Relaxed structures from a DFT study of a Si dangling bond (backed by three Si) near the interface of Al2O3/SiO2 on Si(001)

They can include metastable forms and reference structures, such as a clean host or a free molecule. Learned potentials proposed many of the starting structures, and made any amorphous part.

A periodic cell (Al42H3O119Si118, net moment 1 μB), relaxed in HSE06:
282
Lattice="10.8885 0 0 0 10.8885 0 -0.3053 0.1939 35.7492" pbc="T T T"
Si 7.086 7.082 0.098
Si 1.052 6.571 0.289
Si 6.611 1.142 0.44
Si 9.244 9.371 0.413
Si 3.599 3.56 0.549
Si 9.832 4.28 0.534
Si 1.997 1.794 0.632
Si 4.317 9.948 0.565
Si 5.477 8.158 1.538
Si 2.683 5.439 1.616
Si 8.166 5.527 1.61
Si 5.439 2.725 1.741
Si -0.002 8.207 1.651
Si 0.147 2.729 1.769
Si 8.145 10.893 1.788
Si 2.87 0.144 2.023
Si 4.103 6.816 2.932
Si 9.583 1.379 3.049
Si 6.827 4.152 2.997
Si 1.407 4.148 3.144
Si 9.528 6.854 3.051
Si 6.782 9.494 3.075
Si 1.373 9.553 3.06
Si 4.231 1.461 3.319
Si 0.022 0.024 4.432
Si 8.207 2.775 4.366
Si -0.009 5.487 4.437
Si 5.457 5.493 4.368
Si 2.764 8.171 4.365
Si 8.184 8.196 4.432
Si 2.78 2.826 4.528
Si 5.526 10.865 4.527
Si 1.387 1.402 5.789
Si 6.901 1.396 5.785
Si 9.537 4.109 5.791
Si 4.144 4.176 5.833
Si 1.396 6.838 5.759
Si 6.816 6.834 5.768
Si 4.097 9.524 5.801
Si 9.549 9.563 5.792
Si 5.511 2.755 7.121
Si 8.177 5.483 7.133
Si 0.041 8.198 7.119
Si 2.743 10.919 7.133
Si 8.224 0.045 7.168
Si 0.031 2.757 7.155
Si 2.747 5.51 7.163
Si 5.472 8.182 7.16
Si 4.131 1.398 8.468
Si 9.58 1.388 8.526
Si 1.395 4.132 8.522
Si 6.827 4.128 8.496
Si 9.566 6.841 8.485
Si 4.097 6.853 8.532
Si 1.395 9.549 8.487
Si 6.846 9.561 8.511
Si 2.801 2.772 9.846
Si 8.212 2.789 9.824
Si 5.445 10.905 9.846
Si 0.034 5.512 9.881
Si 5.442 5.466 9.861
Si 2.74 8.215 9.882
Si 8.226 8.198 9.868
Si 0.049 10.882 9.854
Si 1.458 1.351 11.137
Si 6.816 1.43 11.116
Si 9.553 4.138 11.209
Si 6.816 6.831 11.18
Si 4.096 4.151 11.284
Si 1.392 6.879 11.28
Si 4.097 9.546 11.257
Si 9.621 9.518 11.261
Si 8.202 0.088 12.409
Si 0.121 2.746 12.417
Si 5.512 2.759 12.549
Si 8.145 5.484 12.562
Si 5.467 8.15 12.579
Si 2.733 10.917 12.605
Si 2.724 5.532 12.679
Si 0.084 8.191 12.753
Si 9.605 1.435 13.697
Si 6.86 9.632 13.744
Si 4.117 1.426 13.873
Si 1.293 4.095 13.928
Si 6.851 4.089 13.969
Si 9.498 6.746 14.003
Si 4.155 6.84 14.098
Si 1.455 9.638 14.158
Si 8.647 3.052 15.07
Si 10.304 4.843 15.136
Si 8.384 8.518 15.086
Si 5.401 10.822 15.107
Si 2.917 2.961 15.175
Si 10.563 10.833 15.22
Si 5.241 5.118 15.351
Si 3.184 8.562 15.419
O 9.615 9.525 15.376
O 4.018 4.079 15.602
O 4.38 9.642 15.594
H 6.045 0.538 16.299
O 8.291 2.228 16.462
O 2.329 2.372 16.579
O 7.72 8.343 16.575
O 10.435 0.666 16.69
O 5.785 5.377 16.86
O 2.884 8.199 17.004
Si 9.187 1.344 17.5
Si 8.084 7.83 18.036
O 7.88 6.25 18.053
Si 2.576 2.385 18.165
O 3.829 10.412 18.233
O 8.321 0.29 18.346
Si 6.503 5.429 18.295
Si 3.236 8.914 18.409
O 4.145 2.011 18.536
O 9.814 2.444 18.508
O 9.574 8.064 18.623
O 2.308 3.838 18.85
O 1.626 1.298 18.879
O 6.933 4.026 18.972
O 7.081 8.663 19.121
O 1.831 9.051 19.229
Si 4.324 0.606 19.307
O 5.696 6.166 19.437
O 4.188 8.242 19.47
Al 7.601 10.367 19.682
O 5.83 0.242 19.881
Al 5.723 7.762 20.036
Si 9.947 2.723 20.066
O 0.099 3.919 20.282
Si 1.714 4.036 20.348
Si 9.674 8.027 20.251
Al 1.534 1.026 20.573
Si 7.067 3.803 20.568
O 9.169 9.554 20.616
O 3.484 0.705 20.741
O 8.538 3.1 20.747
O 10.541 1.335 20.812
Si 1.557 8.783 20.768
O 8.919 6.808 20.9
O 0.258 7.89 20.86
O 5.904 2.816 21.04
O 2.162 5.417 20.957
O 2.141 2.669 21.241
O 7.793 0.471 21.282
Al 6.232 1.179 21.409
O 1.378 10.274 21.493
O 7.156 5.04 21.645
Al 9.48 10.984 21.64
O 6.018 8.1 21.7
O 2.532 8.157 21.919
Al 3.541 1.923 22.232
Al 8.804 5.625 22.154
Al 2.862 6.391 22.171
O 4.484 5.834 22.52
O 5.137 1.149 22.782
O 9.86 4.524 22.896
Al 6.268 5.922 23.075
Al 2.341 9.928 23.058
Al 5.564 8.644 23.237
O 9.984 10.89 23.247
O 2.589 0.823 23.377
O 3.346 3.161 23.545
O 8.064 6.426 23.557
O 4.03 9.537 23.554
O 2.329 5.835 23.778
Al 3.999 4.764 23.934
O 5.868 4.524 24.082
O 6.39 10.004 24.096
Al 4.92 11.005 24.171
O 0.496 2.466 24.253
O 5.811 7.281 24.275
Al 10.114 3.744 24.379
Al 10.175 1.161 24.486
Al 2.198 2.188 24.52
O -0.151 7.529 24.47
O 1.659 9.422 24.613
Al 1.036 6.283 24.843
Al 9.006 7.205 24.796
O 8.957 2.37 24.91
O 8.835 8.944 25.027
Al -0.14 9.265 25.232
O -0.061 4.973 25.422
Al 7.328 9.631 25.544
O -0.119 0.156 25.73
O 4.086 4.712 25.711
Al 3.143 9.39 25.666
Al 5.918 4.247 25.818
O 4.154 10.957 25.752
O 3.765 7.769 25.919
O 5.776 2.313 25.986
Al 5.409 7.208 26.003
Al 7.631 2.132 26.224
O 2.66 2.182 26.224
O 7.705 0.241 26.319
O 7.595 3.928 26.398
O 1.494 6.554 26.53
O 8.848 6.75 26.52
O 6.243 8.674 26.625
O 6.283 5.858 26.715
Al 4.318 1.714 26.83
O -0.153 9.068 27.04
Al 0.275 5.354 27.207
Al 3.317 4.696 27.256
Al 7.977 5.39 27.325
O 2.498 9.211 27.323
Al 2.636 7.448 27.541
Al 0.171 10.991 27.468
O 1.638 4.223 27.564
O -0.063 2.069 27.708
Al 9.597 7.934 27.727
O 9.65 4.52 27.822
Al 1.657 2.415 27.878
O 8.109 1.906 27.966
O 4.176 3.317 27.997
O 3.898 6.201 27.967
O 1.764 0.578 28.07
Al 8.126 10.966 28.068
O 8.184 8.909 28.241
O 4.359 0.705 28.41
Al 9.465 2.866 28.435
Al 6.404 8.763 28.431
O 10.568 6.624 28.485
Al 3.031 10.356 28.497
O 9.784 10.843 28.716
O 4.64 9.03 28.884
O 6.667 10.717 28.998
O 8.082 5.759 29.334
O 6.041 7.139 29.425
O 2.318 7.243 29.413
Si 5.467 0.697 29.708
O 2.256 2.73 29.681
Al 9.902 5.305 29.661
Al 4.132 6.725 29.688
Al 4.034 3.264 29.771
O 9.362 3.559 30.054
O 5.355 2.203 30.221
O 0.806 4.845 30.237
O 2.837 9.883 30.207
O 4.107 5.015 30.435
Si 9.958 10.757 30.363
Si 7.114 6.477 30.464
Si 4.32 9.237 30.512
O 0.569 0.179 30.7
Al 1.231 6.701 30.731
O 9.684 9.222 30.721
O 8.939 0.931 30.924
Si 1.383 3.447 30.935
O 5.149 10.553 30.942
O 10.265 6.643 30.992
O 4.34 7.815 31.172
O 7.866 7.642 31.283
Al 9.439 2.51 31.478
Al 1.707 10.128 31.521
Si 9.413 7.91 31.581
O 0.267 2.69 31.745
O 6.58 5.603 31.725
O 2.707 3.613 31.924
Si 3.382 5.088 31.987
O 2.239 6.154 32.027
O 1.193 8.448 31.953
O 8.316 2.864 32.683
O 2.599 10.945 32.73
O 4.461 5.318 33.128
O 9.828 8.054 33.138
Si 6.048 5.554 33.292
Si 0.511 8.373 33.464
O 6.619 4.274 34.045
O 0.637 9.89 34.002
Si 7.738 3.115 34.115
Si 2.006 10.779 34.196
O 6.322 6.784 34.328
O 1.133 7.363 34.549
O 7.02 1.85 34.823
O 1.57 1.278 34.892
H 3.635 3.977 34.877
H 9.461 10.307 35.002
O 8.948 3.616 35.051
O 3.008 9.84 35.064
O 7.877 8.448 35.578
O 5.164 0.26 35.727
O 10.547 5.601 35.681

A periodic cell (Al42H3O119Si118, charge -1), relaxed in HSE06:
282
Lattice="10.8885 0 0 0 10.8885 0 -0.3053 0.1939 35.7492" pbc="T T T"
Si 7.088 7.075 0.108
Si 1.05 6.568 0.295
Si 6.61 1.136 0.448
Si 9.243 9.361 0.425
Si 9.831 4.278 0.538
Si 1.997 1.79 0.636
Si 3.599 3.554 0.556
Si 4.319 9.942 0.567
Si 5.476 8.152 1.544
Si 2.682 5.434 1.621
Si 8.166 5.52 1.618
Si 5.439 2.717 1.749
Si -0.003 8.199 1.661
Si 0.145 2.721 1.77
Si 8.143 10.885 1.795
Si 2.868 0.136 2.024
Si 4.102 6.809 2.94
Si 6.826 4.144 3.006
Si 9.583 1.372 3.055
Si 1.404 4.139 3.149
Si 9.527 6.845 3.062
Si 1.374 9.546 3.069
Si 6.781 9.487 3.085
Si 4.228 1.452 3.325
Si 8.207 2.766 4.375
Si -0.012 5.475 4.446
Si 5.456 5.486 4.378
Si 2.763 8.162 4.375
Si 8.182 8.188 4.443
Si 0.021 10.905 4.441
Si 2.778 2.817 4.535
Si 5.523 10.857 4.536
Si 1.386 1.393 5.8
Si 6.9 1.388 5.794
Si 9.536 4.099 5.804
Si 4.142 4.167 5.842
Si 1.393 6.827 5.768
Si 6.814 6.825 5.78
Si 4.096 9.515 5.813
Si 9.548 9.555 5.802
Si 5.511 2.747 7.131
Si 8.175 5.473 7.148
Si 0.038 8.187 7.129
Si 2.742 10.909 7.147
Si 0.03 2.747 7.17
Si 2.743 5.498 7.173
Si 5.47 8.172 7.173
Si 8.223 10.926 7.179
Si 4.131 1.39 8.479
Si 9.58 1.378 8.543
Si 1.395 4.12 8.537
Si 6.825 4.118 8.513
Si 4.091 6.841 8.542
Si 9.565 6.831 8.5
Si 1.391 9.537 8.5
Si 6.847 9.551 8.522
Si 8.216 2.784 9.842
Si 2.802 2.758 9.861
Si 0.032 5.499 9.896
Si 5.433 5.456 9.874
Si 2.732 8.199 9.895
Si 8.225 8.191 9.884
Si 0.046 10.867 9.871
Si 5.447 10.897 9.857
Si 6.82 1.419 11.129
Si 1.452 1.341 11.152
Si 9.556 4.13 11.234
Si 6.815 6.815 11.187
Si 4.09 4.141 11.306
Si 1.387 6.864 11.301
Si 4.092 9.537 11.26
Si 9.623 9.502 11.288
Si 8.214 0.089 12.43
Si 0.145 2.753 12.44
Si 5.525 2.756 12.561
Si 8.157 5.497 12.577
Si 5.466 8.142 12.574
Si 2.73 10.901 12.614
Si 2.693 5.497 12.708
Si 0.061 8.149 12.786
Si 9.608 1.46 13.711
Si 6.87 9.611 13.745
Si 4.111 1.426 13.869
Si 1.204 4.133 13.996
Si 6.895 4.073 13.972
Si 9.539 6.647 14.066
Si 4.153 6.824 14.085
Si 1.452 9.612 14.168
Si 2.892 2.982 15.145
Si 8.758 3.149 15.094
Si 8.406 8.466 15.064
Si 5.405 10.815 15.091
Si 10.555 10.823 15.208
Si 5.255 5.098 15.315
Si 3.201 8.542 15.425
O 9.599 9.521 15.364
Si 10.406 4.928 15.501
O 4.03 4.066 15.586
O 4.381 9.641 15.593
H 6.05 0.53 16.284
O 8.316 2.244 16.442
O 2.348 2.37 16.57
O 7.721 8.333 16.567
O 10.437 0.641 16.692
O 5.792 5.378 16.833
O 2.955 8.17 17.029
Si 9.188 1.348 17.471
Si 8.084 7.828 18.024
Si 2.581 2.395 18.147
O 7.86 6.255 18.094
O 3.839 10.419 18.231
O 8.312 0.303 18.334
Si 6.481 5.426 18.272
Si 3.274 8.912 18.421
O 4.15 2.025 18.543
O 9.823 2.423 18.509
O 9.572 8.07 18.615
O 1.636 1.306 18.874
O 2.312 3.842 18.851
O 6.913 4.025 18.961
O 7.084 8.659 19.139
O 1.853 9.042 19.221
Si 4.328 0.616 19.3
O 5.642 6.154 19.405
O 4.216 8.303 19.54
Al 7.604 10.375 19.66
O 5.833 0.251 19.883
Al 5.742 7.728 20.044
Si 9.941 2.721 20.054
Si 9.674 8.032 20.236
O 0.092 3.915 20.288
Si 1.705 4.039 20.336
Al 1.534 1.038 20.562
Si 7.062 3.811 20.55
O 9.175 9.558 20.609
O 3.489 0.712 20.741
O 8.531 3.104 20.739
O 10.542 1.341 20.821
O 0.259 7.899 20.849
Si 1.558 8.788 20.754
O 8.925 6.818 20.901
O 5.901 2.829 21.045
O 2.134 5.424 20.954
O 2.139 2.676 21.243
O 7.796 0.467 21.286
Al 6.242 1.192 21.398
O 1.381 10.282 21.48
O 7.151 5.054 21.621
Al 9.485 10.982 21.631
O 6.044 7.935 21.752
O 2.513 8.163 21.927
Al 8.793 5.634 22.145
Al 3.549 1.93 22.212
Al 2.834 6.394 22.164
O 4.453 5.834 22.501
O 5.147 1.157 22.774
O 9.848 4.54 22.902
Al 6.244 5.981 23.01
Al 2.341 9.923 23.038
Al 5.562 8.629 23.234
O 9.993 10.877 23.243
O 2.607 0.821 23.375
O 3.356 3.164 23.538
O 8.054 6.451 23.541
O 4.034 9.533 23.52
O 2.317 5.84 23.778
Al 4.006 4.773 23.915
O 5.872 4.566 24.05
O 6.383 9.998 24.08
Al 4.907 11.001 24.142
O 0.5 2.472 24.242
O 5.79 7.282 24.289
Al 10.113 3.75 24.373
Al 10.182 1.164 24.468
Al 2.205 2.193 24.502
O -0.158 7.539 24.465
O 1.66 9.432 24.605
Al 1.026 6.29 24.837
Al 8.997 7.216 24.779
O 8.961 2.367 24.896
O 8.827 8.954 25.026
Al -0.147 9.277 25.215
O -0.064 4.976 25.422
Al 7.316 9.635 25.533
O -0.119 0.168 25.722
O 4.095 4.725 25.697
Al 3.134 9.401 25.665
O 4.159 10.958 25.736
Al 5.932 4.268 25.779
O 3.756 7.782 25.926
O 5.779 2.333 25.975
Al 5.398 7.207 26.007
Al 7.633 2.142 26.205
O 2.662 2.187 26.211
O 7.691 0.247 26.309
O 7.609 3.942 26.365
O 1.486 6.567 26.525
O 8.846 6.759 26.508
O 6.237 8.677 26.622
O 6.283 5.86 26.716
Al 4.322 1.725 26.813
O -0.157 9.08 27.029
Al 3.324 4.703 27.241
Al 0.274 5.362 27.201
Al 7.978 5.396 27.309
O 2.488 9.223 27.323
Al 2.631 7.457 27.533
Al 0.171 10.999 27.458
O 1.643 4.234 27.552
O -0.062 2.081 27.701
Al 9.594 7.943 27.712
O 9.648 4.528 27.819
O 8.11 1.917 27.949
Al 1.66 2.426 27.864
O 4.169 3.322 27.989
O 3.896 6.209 27.96
O 1.762 0.59 28.063
Al 8.124 10.974 28.054
O 8.182 8.918 28.232
O 4.359 0.713 28.397
Al 9.465 2.874 28.429
Al 6.402 8.769 28.424
O 10.562 6.634 28.477
Al 3.027 10.368 28.493
O 9.782 10.854 28.705
O 4.638 9.039 28.879
O 6.668 10.728 28.991
O 8.079 5.766 29.33
O 6.038 7.146 29.422
O 2.315 7.249 29.408
Si 5.464 0.706 29.697
O 2.252 2.738 29.671
Al 9.897 5.314 29.654
Al 4.128 6.732 29.682
Al 4.028 3.273 29.762
O 9.357 3.565 30.049
O 5.35 2.211 30.211
O 0.802 4.853 30.229
O 2.832 9.892 30.203
O 4.106 5.022 30.427
Si 9.957 10.762 30.352
Si 7.111 6.483 30.46
Si 4.316 9.246 30.506
O 0.568 0.179 30.696
Al 1.228 6.714 30.73
O 9.682 9.226 30.706
O 8.938 0.936 30.914
Si 1.379 3.455 30.925
O 5.147 10.563 30.932
O 10.261 6.649 30.986
O 4.335 7.824 31.165
O 7.863 7.651 31.275
Al 9.436 2.514 31.474
Al 1.703 10.13 31.523
Si 9.41 7.918 31.574
O 0.265 2.694 31.734
O 6.581 5.61 31.722
O 2.706 3.617 31.912
O 1.189 8.445 31.945
Si 3.381 5.093 31.982
O 2.236 6.156 32.021
O 8.316 2.854 32.684
O 2.606 10.945 32.724
O 4.46 5.326 33.119
O 9.825 8.064 33.129
Si 6.049 5.553 33.293
Si 0.508 8.375 33.463
O 6.609 4.261 34.028
O 0.643 9.896 33.982
Si 7.737 3.11 34.117
Si 2.015 10.781 34.195
O 6.327 6.776 34.33
O 1.123 7.365 34.548
O 7.022 1.847 34.828
O 1.578 1.279 34.887
H 3.634 3.968 34.881
O 8.944 3.628 35.043
H 9.464 10.292 35.011
O 3.013 9.836 35.058
O 7.879 8.439 35.577
O 5.163 0.256 35.724
O 10.546 5.598 35.677

A periodic cell (Al42H3O119Si118, charge +1), relaxed in HSE06:
282
Lattice="10.8885 0 0 0 10.8885 0 -0.3053 0.1939 35.7492" pbc="T T T"
Si 7.089 7.081 0.09
Si 1.061 6.568 0.28
Si 6.618 1.143 0.432
Si 9.25 9.373 0.403
Si 3.606 3.56 0.543
Si 9.838 4.276 0.532
Si 2.003 1.794 0.631
Si 4.323 9.947 0.562
Si 5.485 8.158 1.533
Si 2.692 5.439 1.61
Si 8.175 5.528 1.605
Si 0.007 8.209 1.639
Si 5.447 2.726 1.734
Si 0.156 2.73 1.769
Si 8.153 10.895 1.78
Si 2.88 0.146 2.024
Si 4.112 6.815 2.925
Si 9.591 1.379 3.042
Si 6.835 4.152 2.989
Si 9.541 6.856 3.042
Si 1.417 4.15 3.139
Si 6.792 9.495 3.066
Si 1.381 9.552 3.051
Si 4.242 1.465 3.314
Si 0.03 0.024 4.423
Si 8.216 2.774 4.358
Si 0.005 5.491 4.432
Si 5.466 5.493 4.36
Si 2.774 8.171 4.355
Si 8.195 8.197 4.421
Si 2.789 2.829 4.521
Si 5.538 10.866 4.519
Si 1.396 1.403 5.776
Si 6.911 1.394 5.78
Si 9.547 4.112 5.777
Si 4.154 4.175 5.825
Si 1.416 6.838 5.757
Si 6.826 6.836 5.755
Si 4.106 9.525 5.79
Si 9.56 9.561 5.781
Si 0.039 2.762 7.139
Si 5.519 2.754 7.11
Si 8.187 5.485 7.119
Si 0.054 8.199 7.107
Si 5.484 8.184 7.147
Si 2.753 10.922 7.12
Si 8.236 0.038 7.161
Si 2.771 5.512 7.165
Si 4.138 1.399 8.457
Si 9.59 1.392 8.507
Si 1.402 4.134 8.507
Si 6.835 4.132 8.478
Si 9.576 6.843 8.469
Si 4.125 6.86 8.535
Si 1.406 9.552 8.472
Si 6.851 9.558 8.505
Si 2.81 2.779 9.828
Si 8.206 2.782 9.799
Si 0.059 10.889 9.83
Si 5.45 10.903 9.837
Si 0.044 5.519 9.866
Si 5.479 5.468 9.871
Si 2.755 8.223 9.87
Si 8.245 8.196 9.86
Si 1.486 1.337 11.114
Si 6.814 1.433 11.105
Si 9.571 4.112 11.168
Si 6.862 6.834 11.204
Si 9.629 9.533 11.236
Si 4.103 4.158 11.265
Si 1.403 6.887 11.261
Si 4.12 9.534 11.253
Si 8.198 0.086 12.39
Si 0.117 2.713 12.373
Si 5.493 2.755 12.534
Si 8.189 5.413 12.598
Si 5.484 8.143 12.595
Si 2.749 10.912 12.594
Si 2.748 5.556 12.655
Si 0.112 8.231 12.717
Si 9.595 1.431 13.679
Si 6.833 9.676 13.742
Si 4.09 1.447 13.872
Si 1.303 4.099 13.856
Si 6.787 4.084 13.985
Si 9.492 6.87 13.987
Si 4.146 6.859 14.11
Si 1.453 9.667 14.145
Si 10.172 4.819 14.781
Si 8.547 2.987 15.048
Si 8.338 8.59 15.105
Si 5.371 10.852 15.119
Si 2.882 2.963 15.192
Si 10.563 10.854 15.222
Si 5.199 5.137 15.386
Si 3.16 8.585 15.414
O 9.616 9.541 15.354
O 3.955 4.111 15.588
O 4.369 9.652 15.585
H 6.025 0.561 16.307
O 8.292 2.233 16.476
O 2.286 2.381 16.582
O 7.709 8.378 16.584
O 10.43 0.679 16.686
O 5.737 5.355 16.895
O 2.823 8.228 16.981
Si 9.189 1.342 17.524
O 7.863 6.254 17.993
Si 8.073 7.835 18.044
Si 2.554 2.381 18.176
O 3.817 10.404 18.232
O 8.317 0.281 18.343
Si 6.503 5.43 18.315
Si 3.206 8.914 18.4
O 4.127 2.003 18.512
O 9.812 2.451 18.515
O 9.564 8.052 18.627
O 2.292 3.837 18.846
O 1.609 1.29 18.882
O 6.95 4.029 18.978
O 7.07 8.667 19.11
O 1.817 9.052 19.238
Si 4.314 0.605 19.303
O 4.173 8.181 19.395
O 5.737 6.171 19.476
Al 7.591 10.364 19.694
O 5.823 0.248 19.867
Al 5.703 7.783 20.032
Si 9.947 2.723 20.081
O 0.097 3.923 20.281
Si 9.665 8.024 20.261
Si 1.712 4.037 20.356
Al 1.53 1.018 20.584
Si 7.067 3.799 20.581
O 9.16 9.553 20.613
O 3.477 0.706 20.733
O 10.537 1.33 20.811
O 8.535 3.091 20.752
Si 1.553 8.775 20.781
O 8.905 6.802 20.898
O 0.25 7.886 20.867
O 5.897 2.811 21.029
O 2.175 5.415 20.955
O 2.137 2.667 21.236
O 7.784 0.473 21.275
Al 6.219 1.174 21.412
O 1.377 10.267 21.501
Al 9.467 10.984 21.648
O 7.158 5.028 21.663
O 5.985 8.229 21.66
O 2.545 8.146 21.908
Al 3.532 1.924 22.244
Al 8.809 5.62 22.163
Al 2.877 6.385 22.177
O 4.501 5.83 22.527
O 5.126 1.148 22.784
O 9.866 4.512 22.889
Al 6.28 5.886 23.114
Al 2.338 9.937 23.074
Al 5.56 8.659 23.236
O 9.973 10.898 23.249
O 2.571 0.83 23.373
O 3.336 3.162 23.548
O 8.069 6.41 23.569
O 4.025 9.546 23.568
O 2.335 5.832 23.777
Al 3.994 4.76 23.946
O 5.862 4.497 24.099
O 6.392 10.01 24.104
Al 4.928 11.012 24.188
O 0.489 2.462 24.258
O 5.821 7.283 24.258
Al 10.112 3.742 24.383
Al 10.166 1.159 24.499
Al 2.19 2.189 24.531
O -0.147 7.523 24.472
O 1.656 9.418 24.619
Al 1.042 6.279 24.847
Al 9.013 7.197 24.808
O 8.952 2.373 24.917
O 8.838 8.937 25.026
Al -0.139 9.257 25.244
O -0.062 4.973 25.421
Al 7.334 9.628 25.548
O -0.121 0.149 25.734
O 4.08 4.705 25.718
Al 3.146 9.384 25.667
Al 5.907 4.235 25.84
O 4.148 10.956 25.759
O 3.768 7.761 25.909
O 5.771 2.298 25.987
Al 5.415 7.21 25.995
Al 7.627 2.125 26.234
O 2.657 2.179 26.23
O 7.713 0.236 26.322
O 7.582 3.919 26.421
O 1.499 6.546 26.533
O 8.85 6.745 26.527
O 6.245 8.672 26.623
O 6.283 5.859 26.706
Al 4.314 1.708 26.839
O -0.151 9.061 27.048
Al 0.274 5.348 27.21
Al 3.312 4.693 27.265
Al 7.975 5.386 27.333
O 2.503 9.203 27.323
Al 2.638 7.441 27.546
Al 0.17 10.988 27.475
O 1.635 4.216 27.57
O -0.065 2.06 27.711
Al 9.599 7.927 27.738
O 9.65 4.514 27.822
Al 1.655 2.408 27.886
O 8.108 1.898 27.975
O 4.18 3.316 28
O 3.9 6.196 27.971
O 1.765 0.571 28.073
Al 8.127 10.958 28.075
O 8.184 8.902 28.244
O 4.358 0.701 28.416
Al 9.463 2.861 28.436
Al 6.404 8.758 28.432
O 10.572 6.616 28.491
Al 3.033 10.349 28.499
O 9.783 10.835 28.723
O 4.641 9.022 28.886
O 6.666 10.708 29
O 8.084 5.753 29.337
O 6.044 7.132 29.428
O 2.32 7.238 29.416
Si 5.468 0.691 29.713
O 2.261 2.724 29.688
Al 9.903 5.297 29.665
Al 4.134 6.719 29.691
Al 4.039 3.258 29.774
O 9.365 3.553 30.055
O 5.359 2.197 30.226
O 0.809 4.838 30.241
O 2.84 9.878 30.209
O 4.109 5.009 30.44
Si 9.957 10.752 30.37
Si 7.116 6.472 30.466
Si 4.323 9.23 30.514
O 0.569 0.178 30.701
Al 1.232 6.686 30.726
O 9.687 9.217 30.73
O 8.939 0.924 30.937
Si 1.385 3.441 30.942
O 5.151 10.546 30.947
O 10.269 6.637 30.996
O 4.344 7.808 31.176
O 7.869 7.633 31.29
Al 9.442 2.505 31.479
Al 1.709 10.127 31.516
Si 9.416 7.903 31.587
O 6.581 5.597 31.729
O 0.268 2.684 31.752
O 2.705 3.611 31.935
Si 3.381 5.086 31.99
O 2.24 6.155 32.029
O 1.196 8.453 31.961
O 8.319 2.876 32.681
O 2.588 10.943 32.737
O 4.461 5.311 33.135
O 9.833 8.043 33.146
Si 6.047 5.551 33.291
Si 0.515 8.369 33.465
O 0.634 9.878 34.031
Si 7.741 3.119 34.112
O 6.628 4.283 34.061
Si 1.999 10.773 34.201
O 6.319 6.785 34.329
O 1.144 7.355 34.548
O 7.022 1.851 34.817
O 1.566 1.273 34.902
H 3.645 3.978 34.873
H 9.458 10.311 34.99
O 8.952 3.602 35.061
O 3.009 9.841 35.072
O 7.88 8.447 35.583
O 5.171 0.259 35.733
O 10.554 5.597 35.687
